Relaxed structures from a DFT study of O on As's site at the Ga core of the 30° Shockley partial in GaAs (F-43m)

They can include metastable forms and reference structures, such as a clean host or a free molecule. Learned potentials proposed many of the starting structures, and made any amorphous part.

The defect in the dipole's cell (As287Ga288O, charge +1), relaxed in r2SCAN:
576
Lattice="21.4436 -19.6645 0.9696 20.3312 19.6645 -0.8532 0 0 16.0337" pbc="T T T"
As 12.493 9.411 -0.36
As 17.2 6.133 -0.18
As 19.49 9.394 -0.159
As 26.442 9.378 -0.184
Ga 14.827 10.221 -0.231
Ga 28.755 10.151 -0.234
As 14.852 12.683 -0.203
As 21.922 2.853 -0.068
Ga 17.263 3.682 -0.116
Ga 24.228 3.671 -0.094
As 24.214 6.123 -0.115
Ga 19.521 6.941 -0.144
Ga 26.543 6.934 -0.145
Ga 21.804 10.208 -0.149
As 21.805 12.662 -0.116
Ga 17.185 13.49 -0.13
Ga 24.113 13.477 -0.142
As 24.139 15.93 -0.071
Ga 22.033 0.4 0.047
As 17.25 15.945 -0.046
Ga 19.581 16.778 -0.018
As 12.971 -0.461 0.142
Ga 15.216 0.412 0.053
Ga 26.862 -2.857 0.234
Ga 12.99 -2.923 0.288
As 31.638 -3.575 0.393
Ga 10.732 -6.312 0.47
Ga 31.621 -6.06 0.495
As 10.759 -3.904 0.478
As 8.412 -7.062 0.627
Ga 6.103 -2.907 0.726
Ga 33.99 -2.789 0.858
As 6.142 -0.432 0.862
Ga 3.904 0.441 0.967
As 41.222 -0.423 1.098
Ga 38.932 0.412 1.157
As 4.22 2.884 1.2
As 34.15 -0.337 1.275
Ga 6.582 3.687 1.266
As 6.635 6.145 1.367
Ga 34.516 3.74 1.457
As 34.508 6.173 1.5
As 32.204 3.042 1.629
Ga 8.981 6.932 1.556
Ga 11.327 10.26 1.617
As 11.429 2.808 1.682
As 13.691 6.132 1.722
As 9.585 -0.627 1.766
Ga 13.744 3.675 1.798
Ga 16.019 6.948 1.807
Ga 30.15 6.85 1.834
As 29.949 9.325 1.763
As 16 9.405 1.786
Ga 18.325 10.215 1.841
Ga 25.265 10.204 1.811
As 25.264 12.652 1.843
As 30.047 -0.385 1.948
As 18.436 2.856 1.911
As 25.391 2.856 1.911
Ga 20.748 3.67 1.921
Ga 27.682 3.678 1.853
As 20.689 6.122 1.867
As 27.761 6.127 1.87
Ga 23.002 6.935 1.859
As 22.962 9.387 1.85
As 18.339 12.67 1.876
Ga 20.657 13.489 1.897
As 23.228 -0.418 2.049
Ga 25.531 0.405 2.009
As 20.71 15.944 1.978
Ga 23.025 16.775 1.961
As 16.279 -0.419 2.114
Ga 11.768 0.394 2.075
Ga 18.578 0.406 2.069
As 18.73 -16.788 2.197
Ga 21.042 -15.957 2.169
As 21.099 -13.502 2.245
As 21.046 -3.685 2.19
Ga 16.411 -2.872 2.216
Ga 23.36 -2.868 2.192
Ga 16.487 -12.668 2.307
Ga 23.422 -12.683 2.257
As 16.493 -10.225 2.327
As 23.449 -10.226 2.286
Ga 18.808 -9.406 2.288
Ga 25.775 -9.411 2.331
As 18.787 -6.956 2.271
As 25.77 -6.952 2.305
Ga 14.161 -6.164 2.349
Ga 21.102 -6.138 2.256
As 14.119 -3.711 2.307
As 28.056 -3.666 2.283
Ga 30.374 -2.805 2.321
Ga 28.095 -6.127 2.377
Ga 9.559 -3.015 2.408
Ga 32.157 0.707 2.361
As 30.449 -10.254 2.483
Ga 11.881 -9.433 2.464
As 11.866 -7 2.494
As 32.791 -6.926 2.535
Ga 7.238 -6.211 2.62
As 7.255 -3.767 2.674
Ga 7.496 0.412 2.748
Ga 35.13 -6.134 2.757
As 35.182 -3.671 2.843
Ga 37.543 -2.886 2.935
As 2.833 -0.426 2.976
Ga 0.548 0.42 3.034
As 37.782 -0.432 3.143
Ga 35.503 0.379 3.239
As 7.797 2.826 3.258
O 31.305 6.107 3.253
As 35.612 2.868 3.44
Ga 33.14 6.846 3.439
Ga 10.171 3.587 3.608
Ga 31.161 4.137 3.56
As 10.164 6.073 3.593
As 12.494 9.409 3.649
Ga 12.493 6.934 3.699
Ga 28.723 10.21 3.703
As 14.929 2.853 3.845
As 28.927 2.984 3.825
As 17.193 6.126 3.827
Ga 26.47 6.962 3.791
As 19.49 9.394 3.847
As 26.424 9.403 3.809
Ga 14.825 10.226 3.776
As 14.845 12.691 3.803
As 21.919 2.85 3.935
Ga 17.255 3.671 3.895
Ga 24.221 3.666 3.906
As 24.172 6.121 3.859
Ga 19.516 6.939 3.861
Ga 21.804 10.212 3.855
As 21.816 12.667 3.889
Ga 17.178 13.492 3.882
Ga 24.127 13.488 3.862
As 24.182 15.945 3.933
Ga 22.061 0.397 4.041
Ga 28.96 0.453 3.975
As 17.233 15.947 3.971
Ga 19.561 16.776 3.995
As 19.765 -0.426 4.063
As 26.667 -0.374 4.057
Ga 15.059 0.408 4.087
As 22.184 -16.783 4.166
Ga 17.577 -15.964 4.216
Ga 24.513 -15.953 4.181
As 17.569 -3.711 4.216
As 24.548 -3.672 4.219
Ga 19.873 -2.881 4.184
As 12.734 -0.44 4.197
As 17.626 -13.505 4.286
As 24.58 -13.497 4.265
Ga 19.942 -12.68 4.257
Ga 26.914 -12.684 4.33
As 19.964 -10.224 4.286
As 26.95 -10.221 4.349
Ga 15.304 -9.48 4.342
Ga 22.284 -9.405 4.286
As 15.302 -7.014 4.336
As 22.272 -6.949 4.268
Ga 17.612 -6.169 4.276
Ga 24.596 -6.131 4.293
Ga 12.943 -2.889 4.298
Ga 26.87 -2.834 4.252
As 12.975 -10.35 4.421
As 29.299 -6.927 4.407
As 31.657 -3.571 4.395
Ga 29.284 -9.403 4.459
Ga 10.675 -6.147 4.484
Ga 31.628 -6.059 4.5
As 10.639 -3.67 4.501
As 8.39 -7.008 4.608
Ga 6.171 -2.907 4.725
Ga 34.025 -2.809 4.849
As 6.417 -0.443 4.819
Ga 32.23 0.76 4.833
Ga 4.091 0.415 4.938
As 41.151 -0.424 5.126
Ga 38.864 0.416 5.196
As 4.249 2.872 5.198
As 34.337 -0.377 5.265
Ga 6.597 3.676 5.259
As 6.646 6.138 5.363
Ga 34.522 3.759 5.477
As 34.416 6.192 5.457
As 32.194 3.131 5.553
Ga 8.987 6.932 5.557
Ga 11.328 10.26 5.624
As 11.387 2.784 5.713
As 13.679 6.114 5.734
As 29.89 9.472 5.716
Ga 13.725 3.65 5.815
Ga 27.682 3.657 5.825
As 27.538 6.117 5.829
Ga 16.011 6.938 5.815
As 15.997 9.398 5.79
Ga 18.324 10.21 5.848
Ga 25.258 10.202 5.826
As 30.262 -0.307 5.948
As 18.44 2.855 5.916
As 25.379 2.856 5.915
Ga 20.751 3.669 5.928
As 20.687 6.121 5.871
Ga 22.996 6.937 5.861
As 22.956 9.387 5.857
As 25.255 12.648 5.856
As 18.342 12.666 5.879
Ga 20.661 13.487 5.9
Ga 18.595 0.405 6.04
Ga 25.484 0.401 6.045
As 20.717 15.943 5.975
Ga 23.032 16.781 5.954
As 16.303 -0.426 6.059
As 23.195 -0.423 6.073
Ga 29.674 7.13 6.107
As 18.713 -16.785 6.207
Ga 21.03 -15.955 6.179
As 21.041 -3.689 6.202
Ga 16.411 -2.879 6.207
Ga 23.353 -2.873 6.201
As 21.093 -13.499 6.252
Ga 16.427 -12.663 6.264
Ga 23.417 -12.675 6.266
As 16.486 -10.222 6.339
As 23.45 -10.218 6.293
Ga 18.804 -9.408 6.292
Ga 25.778 -9.401 6.34
As 18.782 -6.957 6.284
As 25.78 -6.94 6.312
Ga 14.162 -6.173 6.34
Ga 21.097 -6.141 6.265
As 14.12 -3.72 6.281
As 28.086 -3.64 6.287
Ga 30.412 -2.757 6.314
Ga 11.628 0.383 6.271
Ga 11.902 -9.46 6.437
As 11.864 -7.02 6.431
Ga 28.11 -6.108 6.382
As 30.451 -10.256 6.488
As 32.789 -6.926 6.544
Ga 7.226 -6.221 6.636
Ga 9.525 -3.013 6.625
As 7.228 -3.782 6.718
Ga 35.127 -6.134 6.77
As 35.171 -3.67 6.866
As 2.871 -0.418 6.914
Ga 7.352 0.432 6.949
Ga 37.526 -2.875 6.954
Ga 0.58 0.421 6.989
As 37.701 -0.415 7.194
As 9.518 -0.62 7.255
Ga 35.405 0.443 7.32
As 7.759 2.851 7.286
As 35.597 2.9 7.467
Ga 33.385 7.012 7.541
Ga 10.15 3.604 7.63
As 10.156 6.084 7.605
Ga 31.069 3.709 7.656
As 31.091 6.166 7.747
Ga 12.491 6.936 7.709
As 12.494 9.41 7.656
As 28.803 2.883 7.847
As 17.199 6.134 7.835
As 26.411 9.394 7.827
Ga 14.829 10.221 7.783
Ga 28.701 10.234 7.775
As 14.853 12.683 7.806
Ga 28.994 0.435 7.912
As 21.915 2.849 7.945
As 14.95 2.851 7.852
Ga 17.263 3.682 7.899
Ga 24.22 3.664 7.922
As 24.127 6.116 7.882
Ga 19.519 6.942 7.87
Ga 26.412 6.95 7.877
As 19.488 9.395 7.857
Ga 21.801 10.208 7.868
As 21.805 12.662 7.899
Ga 17.187 13.489 7.885
Ga 24.112 13.479 7.875
As 24.138 15.931 7.945
As 26.695 -0.41 8.032
As 17.251 15.945 7.968
Ga 19.582 16.778 7.998
As 19.726 -0.417 8.081
Ga 15.217 0.412 8.068
Ga 22.027 0.396 8.061
As 22.191 -16.783 8.163
Ga 17.575 -15.956 8.229
Ga 24.521 -15.956 8.177
Ga 19.914 -12.683 8.249
As 17.563 -3.686 8.226
As 24.541 -3.685 8.224
Ga 19.868 -2.868 8.193
As 12.972 -0.461 8.157
As 17.585 -13.499 8.265
As 24.584 -13.5 8.262
Ga 26.92 -12.695 8.331
As 19.958 -10.228 8.291
Ga 22.279 -9.411 8.293
As 15.312 -6.958 8.35
As 22.269 -6.956 8.275
Ga 17.621 -6.139 8.287
Ga 24.591 -6.14 8.299
Ga 12.991 -2.923 8.302
Ga 26.861 -2.859 8.252
As 26.95 -10.229 8.354
Ga 15.342 -9.406 8.358
As 29.294 -6.932 8.415
As 31.645 -3.578 8.406
As 13.03 -10.214 8.453
Ga 29.283 -9.408 8.465
Ga 10.736 -6.313 8.486
Ga 31.622 -6.063 8.508
As 10.761 -3.904 8.491
As 8.394 -7.004 8.62
Ga 6.101 -2.906 8.741
Ga 34.002 -2.807 8.873
As 6.141 -0.432 8.878
Ga 3.903 0.44 8.984
As 41.222 -0.423 9.113
Ga 38.931 0.413 9.168
As 4.22 2.883 9.216
As 34.167 -0.366 9.287
Ga 6.582 3.685 9.282
As 6.634 6.143 9.383
Ga 34.49 3.744 9.504
As 34.521 6.186 9.526
Ga 8.98 6.931 9.572
Ga 11.327 10.256 9.633
As 11.43 2.808 9.699
As 32.192 2.985 9.663
As 13.694 6.132 9.74
As 29.891 9.444 9.738
As 9.586 -0.628 9.781
Ga 13.746 3.675 9.815
As 27.611 6.132 9.839
Ga 16.024 6.949 9.826
Ga 29.885 7.012 9.758
As 16.001 9.406 9.803
Ga 25.26 10.209 9.846
As 18.436 2.857 9.928
As 25.377 2.852 9.931
Ga 20.748 3.669 9.939
Ga 27.669 3.673 9.878
As 20.677 6.121 9.888
Ga 22.982 6.939 9.894
As 22.957 9.389 9.871
Ga 18.327 10.214 9.861
As 18.34 12.67 9.894
As 25.261 12.656 9.863
Ga 20.66 13.487 9.916
As 30.039 -0.412 9.966
Ga 25.517 0.397 10.027
As 20.711 15.943 9.996
Ga 23.027 16.773 9.98
As 16.28 -0.415 10.129
As 23.218 -0.422 10.064
Ga 11.769 0.394 10.091
Ga 18.578 0.408 10.086
As 18.726 -16.786 10.208
Ga 21.039 -15.956 10.181
As 21.085 -13.501 10.245
As 21.044 -3.686 10.205
Ga 16.413 -2.867 10.232
Ga 23.356 -2.873 10.207
Ga 16.494 -12.669 10.31
Ga 23.412 -12.685 10.265
As 16.502 -10.22 10.346
As 23.444 -10.229 10.3
Ga 18.812 -9.404 10.302
Ga 25.771 -9.416 10.345
As 18.789 -6.953 10.287
As 25.765 -6.959 10.32
Ga 21.102 -6.139 10.271
As 14.119 -3.704 10.323
As 28.051 -3.68 10.299
Ga 30.372 -2.826 10.334
Ga 14.161 -6.156 10.368
Ga 28.091 -6.137 10.392
Ga 9.561 -3.016 10.425
Ga 32.17 0.642 10.378
As 30.448 -10.257 10.499
Ga 11.878 -9.433 10.493
As 11.864 -6.995 10.515
As 32.792 -6.931 10.55
Ga 7.231 -6.203 10.648
As 7.255 -3.761 10.691
Ga 35.134 -6.149 10.772
Ga 7.495 0.407 10.767
As 35.192 -3.692 10.855
Ga 37.547 -2.89 10.951
As 2.833 -0.426 10.993
Ga 0.547 0.421 11.05
As 37.793 -0.436 11.157
Ga 35.51 0.362 11.25
As 7.796 2.823 11.275
As 35.619 2.853 11.455
Ga 10.17 3.585 11.625
As 10.163 6.072 11.61
Ga 33.383 6.993 11.554
Ga 31.08 3.834 11.681
As 31.061 6.25 11.727
Ga 12.493 6.933 11.717
As 12.493 9.409 11.666
As 26.431 9.399 11.832
Ga 14.825 10.224 11.796
Ga 28.73 10.23 11.765
As 14.845 12.687 11.824
As 14.931 2.855 11.863
As 28.84 2.855 11.857
Ga 17.258 3.674 11.914
Ga 24.217 3.668 11.932
As 17.198 6.128 11.85
As 24.16 6.122 11.889
Ga 19.523 6.939 11.892
Ga 26.458 6.951 11.852
As 19.493 9.394 11.869
Ga 21.809 10.21 11.883
As 21.819 12.666 11.91
Ga 17.178 13.489 11.9
Ga 24.132 13.486 11.889
Ga 28.911 0.372 11.991
As 21.918 2.852 11.954
As 17.234 15.944 11.99
As 24.183 15.943 11.954
Ga 19.562 16.775 12.013
As 19.768 -0.418 12.08
As 26.626 -0.425 12.073
Ga 15.061 0.411 12.104
Ga 22.061 0.401 12.06
As 22.182 -16.782 12.179
Ga 17.581 -15.964 12.232
Ga 24.512 -15.953 12.195
As 17.58 -3.689 12.233
As 24.53 -3.694 12.235
Ga 19.882 -2.869 12.201
As 12.736 -0.436 12.215
As 17.64 -13.506 12.294
As 24.573 -13.498 12.277
Ga 19.949 -12.683 12.267
Ga 26.909 -12.686 12.344
As 19.964 -10.227 12.302
Ga 22.281 -9.411 12.302
As 22.265 -6.957 12.285
Ga 17.635 -6.14 12.294
Ga 24.586 -6.147 12.31
Ga 12.944 -2.883 12.316
Ga 26.847 -2.87 12.268
As 26.946 -10.224 12.365
Ga 15.354 -9.409 12.362
As 15.331 -6.963 12.355
As 29.296 -6.934 12.423
As 31.659 -3.584 12.413
As 13.054 -10.24 12.453
Ga 29.282 -9.408 12.475
Ga 10.674 -6.14 12.509
Ga 31.627 -6.067 12.516
As 10.641 -3.663 12.519
As 8.387 -6.993 12.636
Ga 6.175 -2.916 12.752
As 6.418 -0.449 12.84
Ga 34.04 -2.849 12.865
Ga 32.257 0.636 12.861
Ga 4.091 0.412 12.956
As 41.153 -0.425 13.144
Ga 38.866 0.414 13.214
As 4.248 2.871 13.214
As 34.382 -0.435 13.28
Ga 6.596 3.676 13.275
As 6.642 6.138 13.379
Ga 34.519 3.749 13.476
As 34.55 6.188 13.522
As 32.239 2.965 13.619
Ga 8.984 6.931 13.573
Ga 11.326 10.259 13.642
As 11.387 2.784 13.731
As 29.9 9.436 13.748
Ga 13.725 3.651 13.833
Ga 27.672 3.675 13.847
As 13.678 6.115 13.752
As 27.629 6.132 13.839
Ga 16.011 6.938 13.835
Ga 29.902 7.007 13.757
As 15.996 9.398 13.811
As 18.444 2.859 13.935
As 25.377 2.852 13.937
Ga 20.755 3.672 13.95
As 20.706 6.124 13.903
Ga 23.026 6.933 13.909
As 22.969 9.384 13.884
Ga 18.323 10.209 13.868
Ga 25.276 10.192 13.853
As 25.262 12.64 13.882
As 18.342 12.665 13.898
Ga 20.661 13.487 13.919
As 30.244 -0.351 13.957
As 20.717 15.943 13.994
Ga 23.033 16.78 13.973
As 16.307 -0.42 14.077
As 23.193 -0.424 14.092
Ga 18.598 0.409 14.059
Ga 25.482 0.398 14.063
As 18.719 -16.787 14.221
Ga 21.034 -15.955 14.195
As 21.041 -3.687 14.22
Ga 16.415 -2.872 14.226
Ga 23.352 -2.875 14.22
As 21.093 -13.5 14.27
Ga 16.515 -12.664 14.315
Ga 23.416 -12.677 14.283
As 23.447 -10.222 14.311
Ga 18.815 -9.402 14.313
As 18.789 -6.952 14.301
As 25.774 -6.948 14.33
Ga 21.101 -6.139 14.284
As 14.123 -3.709 14.301
As 28.074 -3.66 14.303
Ga 30.399 -2.785 14.331
Ga 11.627 0.383 14.289
As 16.506 -10.217 14.357
Ga 25.775 -9.407 14.358
Ga 14.166 -6.16 14.36
Ga 28.103 -6.122 14.399
As 30.449 -10.257 14.506
Ga 11.885 -9.444 14.46
As 11.87 -7.005 14.454
As 32.787 -6.928 14.563
Ga 9.525 -3.013 14.645
Ga 7.239 -6.241 14.682
As 7.233 -3.796 14.747
Ga 35.127 -6.142 14.795
As 35.171 -3.681 14.897
As 2.871 -0.418 14.933
Ga 37.525 -2.88 14.973
Ga 0.58 0.421 15.007
Ga 7.352 0.432 14.967
As 37.707 -0.421 15.215
As 9.518 -0.62 15.274
Ga 35.412 0.437 15.339
As 7.758 2.852 15.303
As 35.616 2.892 15.462
Ga 33.397 6.986 15.537
Ga 10.149 3.605 15.647
Ga 31.093 3.721 15.639
As 10.153 6.084 15.621
As 31.108 6.164 15.702
Ga 12.488 6.937 15.726
Ga 28.999 0.444 15.92
As 14.95 2.851 15.87
As 28.82 2.888 15.854
As 26.702 -0.409 16.047
As 19.73 -0.414 16.1
As 22.191 -16.783 16.182
Ga 17.59 -15.959 16.246
Ga 24.521 -15.956 16.195
As 17.565 -3.685 16.244
As 24.542 -3.684 16.242
Ga 19.87 -2.866 16.211
As 17.626 -13.502 16.318
As 24.583 -13.5 16.281
Ga 19.942 -12.682 16.286
Ga 26.919 -12.694 16.348
As 19.964 -10.226 16.314
Ga 22.283 -9.409 16.314
As 22.271 -6.954 16.294
Ga 17.623 -6.138 16.303
Ga 24.592 -6.139 16.317
As 26.95 -10.229 16.372
Ga 15.338 -9.411 16.367
As 15.316 -6.96 16.365
As 29.293 -6.932 16.434
As 13.033 -10.227 16.46
Ga 29.283 -9.408 16.483
